Relaxed structures from a DFT study of an N vacancy near the interface of Si4O5N2 on Si(001)

They can include metastable forms and reference structures, such as a clean host or a free molecule. Learned potentials proposed many of the starting structures, and made any amorphous part.

A periodic cell (H6N21O54Si154, charge -1), relaxed in HSE06:
235
Lattice="11.5491 0 0 0 11.5491 0 -0.5436 -0.5228 28.8671" pbc="T T T"
O 10.845 7.386 0.169
O 0.225 11.308 0.38
Si 2.216 3.511 0.644
Si 9.269 3.861 0.579
O 5.086 6.13 0.587
Si 10.136 11.431 0.582
Si 6.436 11.247 0.725
Si 5.237 3.224 0.815
Si 4.501 7.64 0.775
Si 9.362 7.59 0.926
Si 1.735 11.21 1.019
Si 2.216 7.526 1.15
Si 9.519 1.825 1.861
O 5.603 8.131 1.866
Si 5.429 5.253 1.975
Si 9.468 9.629 2.05
Si 1.903 1.713 2.149
Si 1.753 5.446 2.068
Si 5.603 1.403 2.177
Si 9.277 5.614 2.156
Si 5.652 9.733 2.329
Si 1.779 9.403 2.44
Si 7.601 1.811 3.358
Si 11.401 1.838 3.364
Si 7.337 5.633 3.42
Si 11.32 5.566 3.395
Si 3.635 5.537 3.503
Si 3.744 1.692 3.592
Si 11.299 9.457 3.551
Si 7.625 9.642 3.557
Si 3.722 9.578 3.696
Si 7.513 3.709 4.789
Si 11.368 3.695 4.821
Si 3.699 7.52 4.846
Si 11.339 7.486 4.82
Si 7.496 7.591 4.78
Si 11.361 11.461 4.793
Si 7.604 -0.011 4.882
Si 3.701 3.655 4.895
Si 3.652 11.439 5.043
Si 1.677 -0.112 6.246
Si 5.657 -0.11 6.239
Si 9.497 -0.082 6.233
Si 1.742 3.697 6.21
Si 5.632 3.68 6.226
Si 9.438 3.714 6.186
Si 1.738 7.532 6.172
Si 9.416 7.514 6.177
Si 5.615 7.552 6.207
Si 1.709 9.475 7.526
Si 9.452 9.483 7.522
Si 1.722 1.793 7.597
Si 5.622 1.778 7.608
Si 9.464 1.812 7.601
Si 1.75 5.631 7.572
Si 5.63 5.626 7.57
Si 9.447 5.624 7.578
Si 5.613 9.489 7.561
Si 3.671 1.767 8.923
Si 3.689 5.638 8.931
Si 11.378 5.637 8.948
Si 3.643 9.503 8.873
Si 7.539 9.492 8.914
Si 11.367 9.489 8.909
Si -0.169 1.792 8.97
Si 7.535 1.766 8.956
Si 7.533 5.627 8.952
Si -0.166 -0.155 10.315
Si 3.655 -0.159 10.283
Si 7.525 -0.157 10.325
Si -0.158 3.703 10.311
Si 3.681 3.683 10.271
Si 7.522 3.687 10.287
Si -0.161 7.596 10.283
Si 3.657 7.606 10.259
Si 7.535 7.583 10.281
Si 5.597 3.689 11.636
Si 9.444 3.65 11.62
Si 9.468 7.612 11.629
Si 5.584 7.666 11.608
Si 1.767 -0.165 11.695
Si 5.563 -0.155 11.663
Si 9.461 -0.15 11.683
Si 1.779 3.666 11.655
Si 1.753 7.571 11.668
Si 9.489 5.621 12.842
Si 5.538 5.702 12.847
Si 5.564 1.762 13.021
Si 1.764 5.598 12.973
Si 1.751 1.76 13.068
Si 9.448 1.766 13.056
Si 1.807 9.47 13.091
Si 5.617 9.527 13.113
Si 9.453 9.499 13.076
Si 7.519 5.781 14.033
Si -0.207 5.448 14.253
Si 3.703 5.679 14.316
Si -0.181 1.716 14.443
Si 7.485 1.729 14.381
Si 3.677 1.815 14.443
Si -0.151 9.427 14.406
Si 3.717 9.46 14.534
Si 7.56 9.628 14.516
Si 7.336 3.868 15.28
Si -0.119 7.37 15.536
Si 7.537 7.546 15.585
Si 3.617 3.812 15.748
Si -0.186 -0.227 15.813
Si 3.731 -0.099 15.82
Si -0.259 3.623 15.832
Si 3.746 7.472 15.881
Si 7.621 -0.01 16.057
Si 9.073 3.866 16.744
Si 5.631 4.446 16.794
Si 9.49 7.078 16.776
Si 1.694 6.88 16.933
Si 1.744 0.184 17.03
H 1.729 1.684 17.031
Si 5.796 6.795 16.952
Si 1.708 4.373 17.065
Si 5.574 -0.037 17.309
N 9.305 5.427 17.42
Si 9.68 -0.033 17.483
O 8.3 2.756 17.757
O 1.387 7.836 18.242
O 5.361 10.118 18.209
O 6.046 3.946 18.338
N 5.644 1.349 18.418
N 9.767 7.635 18.412
O 10.239 1.121 18.542
O 1.978 3.707 18.549
O 6.315 6.963 18.504
O 9.471 10.233 18.454
Si 6.904 2.592 18.592
Si 9.713 6.012 18.954
Si 1.844 -0.052 19.368
Si 9.387 8.939 19.42
O 11.143 5.46 19.475
N 3.561 -0.099 19.606
O 3.421 8.674 19.565
Si 4.43 9.947 19.551
Si 1.817 8.375 19.697
Si 4.54 1.325 19.784
Si 7.159 7.053 19.891
Si 10.869 1.318 20.045
N 1.046 1.489 19.954
Si 1.926 3.04 20.03
N 7.804 8.663 20.018
O 7.42 2.293 20.085
N 8.508 5.921 20.135
N 1.197 9.99 20.07
N 3.484 2.521 20.568
O 1.373 7.105 20.691
O 10.382 9.023 20.75
O 7.56 -0.314 20.828
Si 0.456 5.709 20.832
O 5.413 9.709 20.807
O 10.604 -0.021 20.891
O 10.159 2.476 20.935
H 6.153 6.821 20.929
O 1.339 4.303 20.969
Si 7.014 9.732 21.079
Si 7.05 1.178 21.224
Si -0.102 10.191 21.188
N 5.372 1.162 21.322
Si 9.04 5.644 21.745
H 2.92 0.506 22.075
Si 3.89 1.602 22.069
N 10.776 5.878 22.054
O 8.662 4.151 22.231
Si 9.253 2.656 22.294
O 7.973 1.663 22.451
O 8.108 6.689 22.546
O 7.296 9.248 22.605
O 0.503 10.393 22.684
O 5.636 7.372 23.326
Si 7.217 7.791 23.317
O 3.979 2.029 23.635
O 10.122 2.393 23.617
H 1.485 5.041 23.736
Si 10.969 6.175 23.754
O 10.761 7.757 24.088
Si 0.97 10.9 24.185
O 2.451 0.002 24.335
O 3.259 8.071 24.339
H 7.106 4.311 24.428
N 0.873 5.52 24.38
O 9.664 5.517 24.475
O -0.014 0.519 24.701
Si 4.725 7.459 24.666
Si 3.573 1.036 24.907
N 7.828 7.714 24.902
Si 10.4 1.621 25.01
N 0.896 9.467 25.114
N 7.137 4.932 25.222
O 4.619 5.986 25.348
Si 8.396 6.088 25.317
O 4.852 0.176 25.395
Si 10.918 8.752 25.366
O 9.769 9.874 25.505
O 9.117 0.838 25.62
Si 2.264 8.535 25.557
O 5.429 8.488 25.705
Si 1.37 5.609 26.039
O 3.057 1.983 26.109
O 10.866 2.754 26.055
Si 7 8.662 26.134
N 7.196 10.401 26.139
Si 5.746 5.147 26.2
O 1.901 7.127 26.297
Si 8.82 10.939 26.3
O 2.48 4.501 26.447
O 3.065 9.55 26.493
Si 5.844 -0.154 26.658
O 10.955 7.909 26.735
N 5.107 3.677 26.806
N 8.847 6.269 26.944
Si 3.416 3.301 27.028
N -0.016 5.282 27.026
O 6.472 1.276 27.142
Si -0.412 3.633 27.381
O 6.251 6.087 27.434
Si 10.439 6.546 27.451
Si 7.533 7.055 27.789
Si 6.095 2.684 27.877
O 9.14 10.969 27.883
Si 3.618 9.732 27.983
N 5.003 10.718 28
O 0.748 2.852 28.174
O 7.472 3.352 28.398
O 9.934 3.67 28.426
O 4.019 8.221 28.453
H 1.205 7.24 28.639
N 3.216 2.957 28.732
O 2.391 10.417 28.81

A periodic cell (H12N43O108Si308, charge +1), relaxed in HSE06:
471
Lattice="11.5491 11.5491 0 -11.5491 11.5491 0 -0.5436 -0.5228 28.8671" pbc="T T T"
O -0.624 7.283 0.156
O -0.659 18.863 0.159
O -8.247 11.32 0.34
O 3.307 11.294 0.338
O -11.154 11.37 0.329
O 0.393 11.354 0.323
Si -1.251 11.43 0.519
Si -2.247 3.841 0.592
O 5.153 6.002 0.625
Si -6.607 11.237 0.629
Si 10.31 11.441 0.551
Si -2.257 15.404 0.558
O 5.143 17.571 0.61
Si 2.192 3.556 0.656
Si -6.976 7.533 0.672
Si 4.569 7.501 0.698
Si 4.935 11.236 0.692
Si 2.198 15.117 0.662
Si -6.37 14.821 0.839
Si 5.187 14.84 0.83
Si -2.117 19.106 0.938
Si -2.067 7.452 0.996
Si 2.275 19.136 1.036
Si 2.268 7.58 1.053
Si -9.699 11.356 1.14
Si 1.842 11.351 1.139
O 5.586 8.077 1.824
Si -1.982 13.356 1.823
Si 9.571 13.354 1.843
O -5.995 8.067 1.855
Si 1.784 5.512 2.041
Si -1.994 9.582 1.969
Si 9.561 9.621 2.005
Si 1.787 17.077 2.037
Si -6.065 12.992 2.142
Si 5.487 13.02 2.149
Si -6.089 16.76 2.073
Si 5.461 16.788 2.054
Si -2.185 5.528 2.235
Si -9.703 13.381 2.246
Si 1.846 13.381 2.238
Si -2.221 17.135 2.159
Si 5.531 9.645 2.333
Si -6.015 9.657 2.297
Si 1.811 9.424 2.4
Si 1.817 20.974 2.392
Si -3.964 13.271 3.266
Si 7.587 13.271 3.279
Si -0.184 1.864 3.432
Si -4.167 5.608 3.432
Si -0.16 5.558 3.438
Si -3.933 9.65 3.395
Si 7.616 9.653 3.421
Si -0.191 13.414 3.416
Si -0.187 17.137 3.392
Si -4.163 17.153 3.425
Si 3.634 5.549 3.524
Si -0.217 9.456 3.529
Si 3.638 17.108 3.519
Si -0.199 21.01 3.541
Si -7.846 13.27 3.643
Si 3.696 13.271 3.644
Si -7.86 9.564 3.749
Si 3.678 9.55 3.765
Si -4.055 7.613 4.715
Si 7.495 7.604 4.72
Si -4.048 15.197 4.739
Si 7.495 15.202 4.746
Si -0.199 7.497 4.822
Si -3.965 11.484 4.82
Si -0.187 11.454 4.788
Si 7.58 11.49 4.838
Si 11.367 11.455 4.801
Si -0.189 15.276 4.838
Si -0.199 19.046 4.818
Si -0.173 3.707 4.874
Si 3.69 7.499 4.894
Si -7.851 15.227 4.931
Si 3.696 15.235 4.925
Si 3.695 19.062 4.883
Si -7.907 11.445 5.061
Si 3.643 11.444 5.062
Si -2.147 7.532 6.143
Si -2.144 19.08 6.145
Si -2.138 3.7 6.172
Si 1.745 3.683 6.248
Si 1.727 7.531 6.198
Si -5.912 7.559 6.192
Si 5.636 7.555 6.196
Si -5.889 11.427 6.224
Si -2.073 11.445 6.195
Si 5.655 11.429 6.234
Si 9.479 11.446 6.203
Si -5.902 15.224 6.22
Si -2.135 15.249 6.165
Si 1.731 15.244 6.225
Si 5.641 15.223 6.224
Si 1.732 19.082 6.19
Si -9.879 11.436 6.265
Si 1.665 11.437 6.257
Si -2.131 5.63 7.547
Si -2.105 9.48 7.511
Si 1.707 9.477 7.538
Si 9.444 9.479 7.515
Si -2.13 17.176 7.545
Si 1.707 21.023 7.538
Si 1.723 1.781 7.622
Si -5.902 5.629 7.557
Si 1.743 5.627 7.588
Si -5.932 9.485 7.556
Si 5.616 9.483 7.559
Si -5.922 13.318 7.595
Si -2.095 13.343 7.572
Si 1.715 13.339 7.605
Si 5.622 13.32 7.601
Si 9.452 13.344 7.58
Si -5.9 17.175 7.56
Si 1.744 17.179 7.58
Si -0.197 5.633 8.93
Si 3.698 5.635 8.92
Si -7.901 9.498 8.87
Si -4.01 9.492 8.91
Si -0.193 9.488 8.903
Si 3.646 9.499 8.872
Si 7.538 9.491 8.913
Si -7.868 13.305 8.922
Si -4.012 13.31 8.943
Si 3.671 13.309 8.917
Si 7.534 13.31 8.948
Si -0.195 17.182 8.927
Si 3.697 17.184 8.916
Si -0.192 21.036 8.905
Si -0.187 1.781 8.964
Si -4.017 5.632 8.951
Si -0.187 13.331 8.958
Si -4.014 17.18 8.952
Si -0.175 -0.16 10.313
Si -4.027 3.685 10.276
Si -0.174 3.698 10.296
Si -7.889 7.6 10.252
Si -4.017 7.585 10.28
Si -0.174 7.591 10.271
Si 3.66 7.6 10.254
Si 7.533 7.584 10.281
Si -7.889 11.383 10.283
Si -4.023 11.391 10.32
Si -0.175 11.39 10.31
Si 3.656 11.387 10.28
Si 7.524 11.391 10.322
Si -7.863 15.228 10.261
Si -4.025 15.232 10.275
Si -0.173 15.247 10.293
Si 3.684 15.229 10.259
Si -0.174 19.138 10.271
Si -2.111 3.648 11.615
Si 1.773 3.662 11.633
Si -2.086 7.612 11.625
Si -5.967 7.665 11.604
Si 5.583 7.665 11.605
Si -5.948 15.235 11.624
Si -2.109 15.196 11.613
Si 1.772 15.211 11.633
Si 5.598 15.236 11.624
Si 1.747 19.113 11.65
Si -2.085 19.159 11.627
Si 1.747 7.563 11.651
Si -9.785 11.381 11.684
Si -5.982 11.391 11.659
Si -2.092 11.397 11.68
Si 1.762 11.382 11.684
Si 5.563 11.393 11.658
Si 9.456 11.396 11.682
Si -2.064 5.619 12.835
Si -6.01 5.698 12.837
Si 5.54 5.697 12.837
Si -2.063 17.166 12.835
Si 1.759 5.592 12.957
Si -5.983 13.31 13.012
Si 5.565 13.312 13.012
Si 1.758 17.141 12.956
Si -2.103 1.765 13.051
Si 1.749 1.759 13.054
Si -9.746 9.465 13.076
Si -5.932 9.526 13.108
Si -2.1 9.498 13.072
Si 1.803 9.465 13.075
Si 5.616 9.528 13.107
Si 9.449 9.497 13.074
Si -2.103 13.314 13.051
Si 1.748 13.308 13.054
Si -4.031 5.779 14.026
Si -4.031 17.326 14.027
Si -0.21 5.444 14.242
Si -0.208 16.991 14.242
Si 3.699 5.674 14.297
Si 3.698 17.226 14.298
Si -0.181 1.714 14.432
Si -0.151 9.422 14.394
Si -4.066 13.277 14.374
Si -0.181 13.262 14.435
Si 7.482 13.279 14.374
Si -7.873 13.364 14.429
Si 3.675 13.365 14.429
Si -0.151 20.971 14.395
Si -7.836 9.46 14.52
Si 3.713 9.46 14.52
Si -3.992 9.628 14.51
Si 7.555 9.628 14.511
Si -4.22 3.867 15.272
Si -4.218 15.414 15.273
Si -0.121 7.365 15.524
Si -0.119 18.913 15.524
Si -4.015 7.545 15.575
Si 7.533 7.544 15.575
Si 3.609 3.812 15.735
Si 3.607 15.362 15.734
Si -0.266 3.62 15.823
Si -11.733 11.32 15.8
Si -0.185 11.317 15.801
Si -7.816 11.452 15.808
Si 3.733 11.452 15.809
Si -0.263 15.168 15.827
Si -7.806 7.471 15.862
Si 3.743 7.469 15.859
Si -3.93 11.539 16.051
Si 7.618 11.541 16.052
Si -2.485 3.864 16.737
Si -2.483 15.41 16.738
Si -2.062 7.079 16.765
Si -5.927 15.994 16.784
Si 5.619 15.999 16.779
Si -2.062 18.625 16.762
Si -5.76 6.798 16.937
Si 5.786 6.795 16.935
Si 1.697 6.875 16.913
Si 1.696 18.425 16.917
Si -9.802 11.741 17.013
Si 1.746 11.742 17.012
H -9.822 13.241 17.01
H 1.726 13.242 17.009
Si 1.702 4.373 17.052
Si 1.704 15.921 17.058
Si -5.975 11.512 17.306
Si 5.574 11.516 17.308
N -2.258 5.428 17.409
N -2.26 16.976 17.411
Si -1.871 11.51 17.468
Si 9.68 11.517 17.466
O -3.258 2.759 17.757
O -3.253 14.304 17.758
O 1.4 7.834 18.222
O -6.192 10.12 18.206
O 5.359 10.124 18.213
O 1.391 19.381 18.225
O -5.51 15.497 18.328
O 6.032 15.503 18.324
N -1.788 7.635 18.403
O -2.08 10.233 18.446
O 9.477 10.235 18.44
N -5.905 12.896 18.421
N 5.64 12.901 18.423
N -1.788 19.184 18.399
O -1.312 1.118 18.532
O 1.979 3.713 18.539
O -5.251 6.974 18.493
O 6.289 6.979 18.495
O -1.306 12.658 18.533
O 1.987 15.263 18.546
Si -4.651 14.145 18.59
Si 6.893 14.154 18.588
Si -1.851 6.012 18.942
Si -1.853 17.564 18.941
Si -9.704 11.502 19.349
Si 1.844 11.503 19.348
Si -2.164 8.94 19.41
Si -2.157 20.492 19.403
O -0.42 5.455 19.459
Si -7.122 9.948 19.549
O -0.427 17.004 19.466
O -8.129 8.673 19.566
O 3.424 8.674 19.576
Si 4.428 9.951 19.554
N -7.991 11.452 19.608
N 3.557 11.453 19.614
Si 1.817 8.375 19.678
Si 1.815 19.923 19.679
Si -7.011 12.874 19.784
Si 4.535 12.876 19.786
N 1.044 1.491 19.941
Si -4.407 7.066 19.876
N 1.047 13.041 19.941
Si -4.408 18.626 19.869
Si -0.68 1.318 20.03
Si 1.921 3.043 20.017
N -3.747 8.669 20.013
N 7.805 8.677 20.004
N -10.356 9.992 20.044
N 1.193 9.992 20.04
Si -0.677 12.866 20.031
Si 1.923 14.593 20.025
N -3.061 5.928 20.124
O -4.143 13.858 20.091
O 7.396 13.876 20.093
N -3.065 17.491 20.126
N -8.07 14.074 20.566
N 3.48 14.073 20.581
O 1.361 7.108 20.675
O -1.17 9.03 20.743
O 1.356 18.657 20.676
O -1.171 20.577 20.742
Si 0.448 5.71 20.808
O -6.137 9.712 20.807
O 5.418 9.714 20.812
O -3.991 11.245 20.828
O 7.562 11.258 20.804
Si 0.445 17.261 20.812
O -1.399 2.479 20.914
H -5.404 6.841 20.925
H 6.148 6.859 20.927
O -0.925 11.542 20.913
O 10.613 11.536 20.898
O -1.399 14.035 20.899
O 1.326 4.303 20.961
O 1.322 15.853 20.965
Si -4.536 9.741 21.07
Si 7.022 9.757 21.052
Si -0.092 10.189 21.167
Si -4.505 12.736 21.225
Si 7.042 12.744 21.216
Si -0.095 21.741 21.166
N -6.183 12.717 21.332
N 5.366 12.704 21.33
Si -2.529 5.646 21.726
Si -2.534 17.2 21.724
N -0.794 5.881 22.025
N -0.8 17.433 22.031
H -8.646 12.066 22.083
H 2.894 12.07 22.094
Si 3.886 13.147 22.073
Si -7.671 13.159 22.063
O -2.897 4.154 22.227
O -2.908 15.708 22.212
Si -2.301 2.66 22.27
Si -2.297 14.217 22.258
O -3.566 13.218 22.448
O 7.973 13.214 22.448
O -3.452 6.681 22.563
O -4.244 9.255 22.601
O 7.332 9.283 22.593
O -3.464 18.236 22.571
O -11.018 10.373 22.665
O 0.552 10.354 22.664
Si -4.324 7.805 23.314
Si 7.243 7.84 23.303
O -5.907 7.408 23.373
O 5.635 7.51 23.395
O -1.416 2.401 23.591
O -7.595 13.59 23.638
O -1.39 13.985 23.568
H 1.265 4.753 23.718
Si -0.591 6.172 23.711
O 4.007 13.535 23.659
H 1.295 16.306 23.707
Si -0.591 17.687 23.722
O -0.745 7.755 24.071
Si 1.011 10.886 24.148
O -0.775 19.258 24.123
Si -10.554 10.885 24.157
H -4.472 4.389 24.333
N 0.862 5.471 24.303
O -8.311 8.066 24.337
N 0.851 16.983 24.31
O 3.279 8.133 24.378
O -9.064 11.511 24.365
O 2.523 11.463 24.373
H -4.432 15.826 24.428
O -1.91 17.047 24.447
O -1.896 5.546 24.457
O 0.06 12.096 24.612
O 0.007 0.508 24.66
Si -6.831 7.493 24.696
Si 4.704 7.472 24.684
N -3.718 7.748 24.918
Si 3.612 12.544 24.923
Si -7.97 12.591 24.906
Si -1.06 13.207 24.939
N -3.769 19.265 24.921
Si -1.114 1.621 24.966
N 0.884 9.481 25.128
N 0.891 21.014 25.107
N -4.426 4.946 25.173
N -4.426 16.477 25.199
Si -3.162 6.092 25.312
Si -3.155 17.614 25.301
O -6.93 6.012 25.387
O 4.645 6.046 25.409
Si -0.645 8.749 25.351
O -6.653 11.799 25.417
Si -0.615 20.282 25.371
Si -9.341 8.477 25.537
O 9.769 9.846 25.489
O -1.758 9.903 25.47
O 4.911 11.707 25.456
Si 2.183 8.496 25.551
O 9.155 12.393 25.613
O -2.33 12.456 25.607
N -6.173 8.607 25.829
O 5.375 8.55 25.917
O -0.631 2.733 26.023
Si 1.344 5.535 25.958
Si -4.493 8.827 26.036
N -4.281 10.55 26.034
O -0.538 14.314 25.984
Si 1.351 17.074 25.959
O -8.499 13.513 26.127
O 3.089 13.467 26.142
Si -5.796 5.133 26.177
O 1.837 7.063 26.206
Si 7.146 8.681 26.198
N 7.256 10.415 26.15
Si -5.782 16.677 26.211
O 1.824 18.597 26.204
Si -2.653 11.012 26.263
Si 8.894 10.953 26.293
O 2.49 4.475 26.381
O 2.47 15.981 26.379
O 2.994 9.37 26.637
O -0.631 7.892 26.715
O -8.592 9.352 26.655
Si 5.923 11.411 26.704
Si -5.637 11.453 26.652
N -6.451 15.23 26.818
N 5.114 15.207 26.799
O -0.596 19.474 26.764
N -2.67 6.164 26.935
N -2.668 17.806 26.916
N 0.003 5.236 26.995
Si -8.148 14.839 27.02
Si 3.418 14.822 27.012
N -0.004 16.798 27
Si -7.099 9.085 27.181
Si 4.412 9.073 27.272
O -5.096 12.838 27.296
O 6.452 12.799 27.325
Si -0.403 15.157 27.348
Si -0.41 3.601 27.361
O -5.235 6.011 27.434
Si -1.083 6.499 27.422
O -5.237 17.61 27.43
Si -1.068 18.072 27.432
O -4.096 8.374 27.549
Si -3.948 18.543 27.817
Si -3.91 6.795 27.945
N -6.461 10.526 27.884
N 5.121 10.46 27.938
O -2.328 11.02 27.854
O 9.211 10.96 27.882
Si -5.486 14.281 27.945
Si 6.078 14.28 27.938
O 0.726 2.829 28.196
O 4.371 7.801 28.206
O -7.175 7.883 28.238
O 0.702 14.391 28.227
O -1.687 15.16 28.292
O -1.64 3.631 28.375
O -4.094 3.377 28.47
H 1.241 7.291 28.549
O -4.13 14.964 28.479
H 1.214 18.837 28.544
N -8.364 14.542 28.732
N 3.188 14.537 28.726
